Relaxed structures from a DFT study of Te on As's site at the Ga core of the 90° Shockley partial in GaAs (F-43m)

They can include metastable forms and reference structures, such as a clean host or a free molecule. Learned potentials proposed many of the starting structures, and made any amorphous part.

The defect in the dipole's cell (As287Ga288Te, charge +1), relaxed in r2SCAN:
576
Lattice="19.6274 -19.6999 0.0151 21.968 19.6999 -0.0305 0 0 16.0337" pbc="T T T"
Ga 22.71 -15.989 0.009
As 15.678 -13.532 0.01
As 22.617 -13.533 0.006
Ga 17.998 -12.708 0.011
As 10.98 -10.256 0.021
As 17.968 -10.249 0.008
Ga 20.288 -9.432 0.006
As 20.325 -6.973 0.007
As 27.2 -6.987 0
Ga 8.588 -6.151 0.018
Ga 29.504 -6.2 0.019
Ga 15.709 -6.148 0.002
Ga 22.642 -6.149 0.003
As 8.498 -3.69 0.019
As 22.766 -3.689 0.001
As 29.561 -3.743 0.012
Ga 3.805 -2.863 0.013
Ga 18.204 -2.866 0.001
Ga 25.086 -2.861 -0.007
As 18.542 -0.422 0.001
Ga 1.096 0.419 0.017
As 35.442 2.826 0.003
As 21.145 2.874 -0.003
Ga 23.475 3.71 -0.006
Ga 37.753 3.711 -0.013
Ga 16.651 3.758 0
As 30.601 6.104 0.03
As 16.713 6.191 0.005
As 23.582 6.164 -0.002
Ga 19.008 6.995 -0.002
Ga 25.911 6.975 0.002
Ga 32.937 6.955 -0.001
As 12.131 9.411 -0.014
As 19.024 9.44 0.002
As 25.944 9.435 -0.002
Ga 14.429 10.205 0.026
Ga 21.321 10.266 -0.006
Ga 28.269 10.251 0.01
As 21.28 12.721 -0.01
As 28.238 12.715 -0.006
Ga 16.686 13.463 -0.009
Ga 23.582 13.544 -0.013
As 23.471 16 -0.023
Ga 18.846 16.799 -0.021
As 3.442 -0.411 0.07
Ga 7.715 0.497 0.06
Ga 30.586 3.619 0.085
As 14.402 12.643 0.068
Ga 31.871 -3.017 0.216
Ga 13.941 0.634 0.282
As 32.428 -0.627 0.725
Ga 11.765 0.671 1.449
As 34.721 -0.617 1.74
As 12.278 -3.61 1.901
As 28.791 -0.474 1.949
Ga 24.332 0.429 1.932
As 10.964 2.958 1.908
Ga 8.7 7.014 1.944
As 16.977 -16.816 2.01
Ga 19.28 -15.982 2.015
As 19.166 -13.531 2.012
As 26.036 -13.486 1.991
Ga 14.47 -12.747 2.016
Ga 21.47 -12.71 2.01
As 14.467 -10.266 2.011
As 21.437 -10.256 2.007
As 28.305 -10.256 1.987
Ga 30.614 -9.507 2.001
Ga 9.816 -9.4 2.031
Ga 16.801 -9.435 2.015
Ga 23.737 -9.427 2.007
As 30.604 -7.08 2.008
As 16.844 -6.967 2.021
As 23.768 -6.976 2.006
As 9.829 -6.908 2.02
Ga 19.181 -6.151 2.013
Ga 26.073 -6.172 2.001
Ga 12.188 -6.094 1.96
As 5.024 -3.67 2.023
As 19.312 -3.691 2.019
As 26.167 -3.716 1.998
Ga 35.104 -3.036 2.007
Ga 21.648 -2.854 2.002
Ga 28.47 -2.931 2.013
Ga 14.722 -2.814 1.985
As 21.978 -0.407 1.984
Ga 17.524 0.417 2.036
Ga 39.266 0.432 1.969
As 4.226 2.878 1.999
As 17.721 2.873 2.005
As 24.639 2.875 1.987
Ga 34.152 3.573 2.008
Ga 20.025 3.703 2.004
Ga 27.01 3.671 1.997
Ga 6.468 3.781 1.979
Ga 13.219 3.837 1.972
As 27.088 6.14 2
As 34.1 6.074 1.995
As 20.13 6.157 2.003
As 13.272 6.25 2.003
Ga 29.435 6.941 2.041
Ga 15.579 6.99 2.011
Ga 22.437 6.99 2.003
As 15.582 9.423 2.026
As 22.472 9.447 2.001
As 29.461 9.428 2.015
Ga 17.872 10.242 2.008
Ga 24.786 10.272 2.001
As 17.831 12.689 2.007
As 24.759 12.733 1.995
Ga 20.115 13.524 1.996
Ga 27.076 13.567 2.002
As 20.002 15.977 1.983
Ga 22.281 16.818 1.979
As 21.953 19.274 1.981
Ga 32.889 -6.303 2.115
Ga 7.344 -2.798 2.066
As 15.235 -0.403 2.074
Ga 4.619 0.429 2.071
As 31.707 2.772 2.138
As 32.853 -3.872 2.24
As 7.009 -0.34 2.212
Ga 31.034 0.397 2.454
As 11.785 -0.384 3.698
Ga 11.18 -2.772 3.931
As 38.07 -0.43 3.911
Ga 27.647 0.407 3.903
Ga 35.687 0.415 3.878
Ga 9.849 3.821 3.942
As 9.844 6.246 3.943
As 20.431 -16.821 4.017
Ga 22.72 -15.988 4.023
As 15.674 -13.544 4.015
As 22.613 -13.539 4.014
Ga 17.996 -12.717 4.014
Ga 24.9 -12.709 4.012
As 10.981 -10.266 4.029
As 17.97 -10.258 4.014
As 24.861 -10.266 4.009
Ga 27.158 -9.476 3.997
Ga 13.307 -9.402 4.011
Ga 20.288 -9.438 4.011
As 20.328 -6.981 4.011
As 27.157 -7.043 4.005
As 13.332 -6.915 3.998
Ga 29.466 -6.333 4.011
Ga 15.687 -6.115 4.024
Ga 22.64 -6.149 4.007
Ga 8.671 -6.01 4.029
As 29.459 -3.919 4.001
As 36.234 -3.768 4.031
As 22.762 -3.695 4.004
As 15.79 -3.647 4.04
As 8.694 -3.496 4.034
Ga 3.78 -2.878 4.018
Ga 25.076 -2.873 3.998
Ga 18.174 -2.847 4.022
As 3.428 -0.423 4.02
As 25.349 -0.42 3.973
Ga 1.112 0.425 3.994
Ga 20.885 0.425 4.024
As 28.149 2.83 4.025
As 14.288 2.873 3.957
As 21.159 2.876 4.004
As 35.412 2.857 3.995
As 7.569 3.009 3.989
Ga 16.586 3.688 4.003
Ga 23.49 3.706 3.996
Ga 37.749 3.699 3.977
As 16.683 6.141 4.013
As 23.597 6.167 4.001
Ga 32.939 6.941 4.009
Ga 12.137 7.024 4.006
Ga 18.983 6.964 4.006
Ga 25.927 6.989 4.002
As 12.128 9.449 4.01
As 19.011 9.415 4.007
As 25.969 9.459 4.001
Ga 14.439 10.196 4.039
Ga 21.308 10.251 4.005
Ga 28.3 10.299 4.01
As 21.27 12.707 4
As 28.304 12.785 4
Ga 16.687 13.482 4.019
Ga 23.57 13.532 3.996
As 23.453 15.986 3.985
Ga 18.848 16.818 3.979
As 18.538 -0.405 4.08
Ga 14.09 0.398 4.069
Ga 30.569 3.611 4.133
As 30.595 6.097 4.073
As 14.421 12.624 4.079
Ga 31.668 -3.044 4.243
Ga 8.075 0.624 4.287
As 31.153 -0.64 4.771
Ga 10.307 0.607 5.341
As 28.851 -0.622 5.762
As 34.774 -0.481 5.926
Ga 39.241 0.42 5.926
As 10.941 2.929 5.909
As 16.953 -16.825 6.015
Ga 19.263 -15.994 6.019
As 19.156 -13.539 6.021
As 26.039 -13.497 6.024
Ga 14.507 -12.706 6.02
Ga 21.462 -12.718 6.019
As 21.428 -10.263 6.018
As 28.306 -10.255 6.002
As 14.487 -10.24 6.01
Ga 30.608 -9.481 6.03
Ga 9.816 -9.396 6.031
Ga 16.817 -9.425 6.017
Ga 23.728 -9.436 6.01
As 30.602 -7.052 6.039
As 16.857 -6.965 6.014
As 23.754 -6.988 6.013
As 9.827 -6.903 6.03
Ga 19.191 -6.151 6.015
Ga 26.059 -6.2 6.01
Ga 12.175 -6.06 6.014
As 26.127 -3.754 6.011
As 4.996 -3.699 6.014
As 19.323 -3.696 6.013
As 12.234 -3.571 6.016
Ga 28.426 -3.026 5.986
Ga 21.658 -2.86 6.011
Ga 35.077 -2.944 6.018
Ga 7.299 -2.807 6.018
As 21.995 -0.414 6.02
Ga 4.462 0.421 6.05
Ga 24.312 0.441 5.999
As 4.227 2.882 6.011
As 17.701 2.869 6.013
As 24.622 2.886 6.009
Ga 13.234 3.719 5.971
Ga 20.018 3.692 6.005
Ga 26.978 3.701 6.002
Ga 34.232 3.69 6.038
Ga 6.488 3.765 6.018
As 20.125 6.15 6.009
As 13.257 6.166 5.991
As 27.077 6.161 6.014
As 34.153 6.152 6.012
Ga 8.703 7.009 5.965
Ga 15.556 6.961 6.018
Ga 22.436 6.978 6.004
Ga 29.42 6.972 6.049
As 15.574 9.402 6.039
As 22.469 9.436 6.006
As 29.456 9.45 6.023
Ga 17.868 10.222 6.012
Ga 24.783 10.258 6.005
As 17.838 12.667 6.01
As 24.75 12.717 5.998
Ga 20.114 13.529 6.002
Ga 27.064 13.546 5.997
As 20.002 15.987 5.988
Ga 22.283 16.826 5.988
As 21.964 19.285 5.961
Ga 32.898 -6.291 6.093
Ga 14.649 -2.782 6.062
As 6.745 -0.395 6.081
Ga 17.349 0.424 6.077
As 32.866 -3.857 6.173
As 14.96 -0.335 6.21
As 31.906 2.824 6.152
Ga 32.549 0.442 6.46
As 10.186 -0.391 7.637
Ga 10.812 -2.779 7.917
As 25.51 -0.419 7.94
Ga 27.902 0.419 7.898
Ga 35.926 0.391 7.881
Ga 9.869 3.777 7.927
As 20.422 -16.823 8.024
Ga 22.71 -15.99 8.021
As 15.678 -13.534 8.027
As 22.617 -13.534 8.021
Ga 17.998 -12.708 8.027
Ga 24.896 -12.669 8.011
As 10.98 -10.252 8.038
As 17.969 -10.249 8.025
As 24.874 -10.228 8.014
Ga 13.314 -9.42 8.016
Ga 20.288 -9.431 8.023
Ga 27.178 -9.43 8.003
As 20.326 -6.973 8.024
As 27.2 -6.985 8.016
As 13.357 -6.947 7.993
Ga 29.504 -6.199 8.035
Ga 8.591 -6.118 8.034
Ga 15.706 -6.141 8.02
Ga 22.642 -6.147 8.02
As 36.226 -3.795 8.004
As 8.5 -3.66 8.032
As 15.836 -3.685 8.017
As 22.767 -3.688 8.019
As 29.562 -3.742 8.029
Ga 3.802 -2.865 8.028
Ga 18.197 -2.866 8.02
Ga 25.086 -2.861 8.011
As 18.547 -0.423 8.023
As 38.221 -0.437 7.964
Ga 1.092 0.419 8.032
Ga 20.865 0.426 8.004
As 35.441 2.826 8.02
As 7.624 2.888 7.995
As 21.146 2.874 8.013
As 28.186 2.858 7.983
As 14.365 3.007 8.006
Ga 23.476 3.711 8.011
Ga 37.752 3.71 8.004
Ga 16.648 3.757 8.017
As 30.601 6.106 8.048
As 9.839 6.209 7.96
As 16.713 6.19 8.022
As 23.583 6.165 8.015
Ga 12.137 6.983 7.992
Ga 19.007 6.994 8.015
Ga 25.912 6.977 8.019
Ga 32.937 6.958 8.016
As 12.132 9.412 8.003
As 19.023 9.44 8.019
As 25.946 9.438 8.015
Ga 14.429 10.206 8.043
Ga 21.32 10.266 8.01
Ga 28.271 10.26 8.027
As 21.279 12.72 8.007
As 28.244 12.725 8.01
Ga 16.686 13.463 8.007
Ga 23.58 13.543 8.003
As 23.468 15.998 7.993
Ga 18.846 16.799 7.996
As 3.433 -0.415 8.082
Ga 7.898 0.41 8.062
Ga 30.586 3.62 8.102
As 14.403 12.644 8.085
Ga 31.871 -3.016 8.232
Ga 13.907 0.626 8.279
As 32.428 -0.627 8.742
Ga 11.657 0.61 9.284
As 34.721 -0.617 9.758
As 12.242 -3.573 9.871
As 10.968 2.927 9.909
As 16.976 -16.816 10.027
Ga 19.278 -15.982 10.029
As 19.166 -13.531 10.028
As 26.037 -13.493 9.999
Ga 14.471 -12.748 10.032
Ga 21.47 -12.71 10.023
As 14.468 -10.267 10.024
As 21.437 -10.256 10.023
As 28.302 -10.249 10.002
Ga 30.614 -9.506 10.016
Ga 9.816 -9.392 10.046
Ga 16.802 -9.434 10.032
Ga 23.737 -9.426 10.021
As 30.605 -7.08 10.024
As 16.843 -6.965 10.037
As 23.768 -6.976 10.022
As 9.828 -6.898 10.031
Ga 19.18 -6.151 10.03
Ga 26.073 -6.172 10.018
Ga 12.178 -6.057 9.96
As 5.018 -3.671 10.041
As 19.31 -3.69 10.035
As 26.167 -3.715 10.016
Ga 35.104 -3.036 10.024
Ga 21.647 -2.854 10.02
Ga 28.471 -2.931 10.03
Ga 14.688 -2.806 9.998
As 28.791 -0.474 9.966
As 21.977 -0.407 10.004
Ga 17.51 0.416 10.049
Ga 24.332 0.429 9.951
Ga 39.265 0.432 9.986
As 4.225 2.879 10.009
As 17.722 2.872 10.02
As 24.638 2.876 10.004
Ga 34.152 3.573 10.025
Ga 20.025 3.703 10.02
Ga 27.01 3.672 10.014
Ga 6.472 3.771 9.961
Ga 13.21 3.824 9.981
As 27.088 6.141 10.017
As 34.1 6.073 10.011
As 13.27 6.24 10.016
As 20.129 6.157 10.02
Ga 8.695 7.023 9.952
Ga 15.576 6.986 10.026
Ga 22.437 6.989 10.019
As 15.581 9.421 10.042
As 22.471 9.447 10.018
As 29.462 9.432 10.031
Ga 17.87 10.241 10.024
Ga 24.785 10.271 10.017
As 17.83 12.688 10.023
As 24.758 12.732 10.011
Ga 20.114 13.524 10.012
Ga 27.075 13.567 10.016
As 20.002 15.977 10
Ga 22.28 16.817 9.996
As 21.95 19.273 9.997
Ga 32.889 -6.303 10.132
Ga 7.334 -2.795 10.073
As 15.219 -0.396 10.076
Ga 4.618 0.431 10.067
Ga 29.435 6.944 10.057
As 6.996 -0.341 10.19
As 31.707 2.772 10.154
As 32.853 -3.872 10.256
Ga 31.034 0.398 10.471
As 11.791 -0.386 11.599
Ga 11.174 -2.763 11.924
As 38.07 -0.43 11.929
Ga 27.648 0.407 11.92
Ga 35.688 0.415 11.895
Ga 9.846 3.836 11.921
As 20.43 -16.821 12.032
Ga 22.717 -15.987 12.03
As 15.674 -13.544 12.031
As 22.612 -13.538 12.028
Ga 17.996 -12.717 12.03
Ga 24.899 -12.708 12.016
As 10.981 -10.266 12.041
As 17.971 -10.259 12.03
As 24.861 -10.266 12.022
Ga 27.158 -9.475 12.014
Ga 13.307 -9.401 12.019
Ga 20.289 -9.439 12.028
As 20.328 -6.982 12.028
As 27.157 -7.043 12.022
As 13.331 -6.913 11.991
Ga 29.466 -6.333 12.028
Ga 22.641 -6.15 12.024
Ga 15.685 -6.112 12.038
Ga 8.67 -6.012 12.042
As 29.46 -3.919 12.018
As 36.235 -3.768 12.048
As 22.763 -3.696 12.02
As 15.784 -3.644 12.046
As 8.692 -3.496 12.041
Ga 3.779 -2.877 12.033
Ga 25.077 -2.873 12.015
Ga 18.168 -2.846 12.036
As 3.427 -0.422 12.023
As 25.35 -0.42 11.991
Ga 1.11 0.424 12.008
Ga 20.877 0.425 12.041
As 28.149 2.83 12.041
As 14.292 2.877 11.967
As 21.157 2.875 12.021
As 35.413 2.857 12.012
As 7.556 3.036 11.996
Ga 16.59 3.689 12.017
Ga 23.489 3.706 12.013
Ga 37.75 3.699 11.994
As 16.683 6.142 12.028
As 23.596 6.167 12.017
As 9.842 6.257 11.95
Ga 32.939 6.941 12.024
Ga 12.139 7.024 12.016
Ga 18.983 6.964 12.022
Ga 25.926 6.988 12.018
As 12.128 9.449 12.025
As 19.011 9.415 12.024
As 25.969 9.459 12.017
Ga 21.308 10.252 12.021
Ga 28.299 10.298 12.026
As 21.27 12.707 12.017
As 28.304 12.784 12.014
Ga 16.687 13.482 12.035
Ga 23.57 13.532 12.012
As 23.452 15.986 12.003
Ga 18.848 16.818 11.996
As 18.526 -0.403 12.094
Ga 14.072 0.41 12.062
Ga 30.569 3.611 12.15
As 30.595 6.097 12.089
Ga 14.439 10.196 12.054
As 14.421 12.624 12.095
Ga 31.669 -3.044 12.26
Ga 7.99 0.642 12.25
As 31.154 -0.64 12.788
Ga 10.281 0.712 13.099
As 28.852 -0.622 13.779
As 34.774 -0.481 13.943
Ga 39.242 0.42 13.944
As 10.941 2.948 13.9
As 16.954 -16.824 14.032
Ga 19.265 -15.993 14.035
As 19.156 -13.539 14.038
As 26.033 -13.479 14.037
Ga 14.507 -12.705 14.035
Ga 21.463 -12.719 14.035
As 21.428 -10.264 14.035
As 28.307 -10.256 14.019
As 14.486 -10.238 14.022
Ga 30.609 -9.481 14.046
Ga 9.816 -9.405 14.045
Ga 16.816 -9.426 14.032
Ga 23.729 -9.438 14.026
As 16.857 -6.966 14.027
As 23.754 -6.99 14.03
As 9.827 -6.912 14.042
Ga 19.191 -6.151 14.031
Ga 26.059 -6.201 14.028
Ga 12.183 -6.091 14.014
As 26.128 -3.755 14.028
As 4.999 -3.698 14.032
As 19.322 -3.696 14.025
As 12.253 -3.602 13.996
Ga 28.426 -3.026 14.003
Ga 21.657 -2.861 14.027
Ga 35.077 -2.944 14.035
Ga 7.309 -2.822 14.024
As 21.992 -0.415 14.035
Ga 24.31 0.441 14.015
As 4.217 2.885 14.025
As 17.699 2.868 14.029
As 24.622 2.885 14.026
Ga 13.243 3.723 13.976
Ga 20.018 3.691 14.022
Ga 26.977 3.699 14.018
Ga 6.466 3.79 14.017
As 20.124 6.15 14.026
As 13.257 6.169 14.006
As 27.076 6.16 14.03
As 34.153 6.152 14.027
Ga 8.705 7.008 13.979
Ga 15.557 6.962 14.033
Ga 22.436 6.978 14.021
As 22.469 9.436 14.023
As 29.455 9.446 14.038
Ga 17.869 10.222 14.028
Ga 24.784 10.257 14.021
As 17.838 12.667 14.027
As 24.75 12.718 14.015
Ga 20.115 13.529 14.018
Ga 27.065 13.544 14.012
As 20.003 15.987 14.005
Ga 22.283 16.827 14.005
As 21.967 19.286 13.979
As 30.602 -7.053 14.056
Ga 32.898 -6.291 14.109
Ga 14.661 -2.785 14.077
As 6.733 -0.399 14.078
Ga 4.443 0.424 14.056
Ga 17.334 0.424 14.092
Ga 34.232 3.69 14.054
Ga 29.42 6.969 14.065
As 15.574 9.402 14.055
As 32.866 -3.858 14.19
As 14.931 -0.332 14.217
As 31.907 2.824 14.169
Ga 32.549 0.442 14.477
Te 10.206 -0.412 15.626
Ga 27.902 0.419 15.914
Ga 35.926 0.391 15.898
Ga 9.873 3.767 15.935
As 20.423 -16.823 16.042
Ga 24.895 -12.667 16.034
As 24.874 -10.227 16.033
Ga 13.316 -9.427 16.032
Ga 27.18 -9.433 16.022
As 13.359 -6.954 16.009
As 36.225 -3.796 16.021
As 15.844 -3.69 16.029
Ga 10.874 -3.018 15.962
As 25.51 -0.42 15.955
As 38.221 -0.437 15.981
Ga 20.863 0.426 16.018
As 7.6 2.946 16.012
As 28.186 2.858 16
As 14.362 3.017 16.023
As 9.839 6.201 15.976
Ga 12.138 6.982 16.009
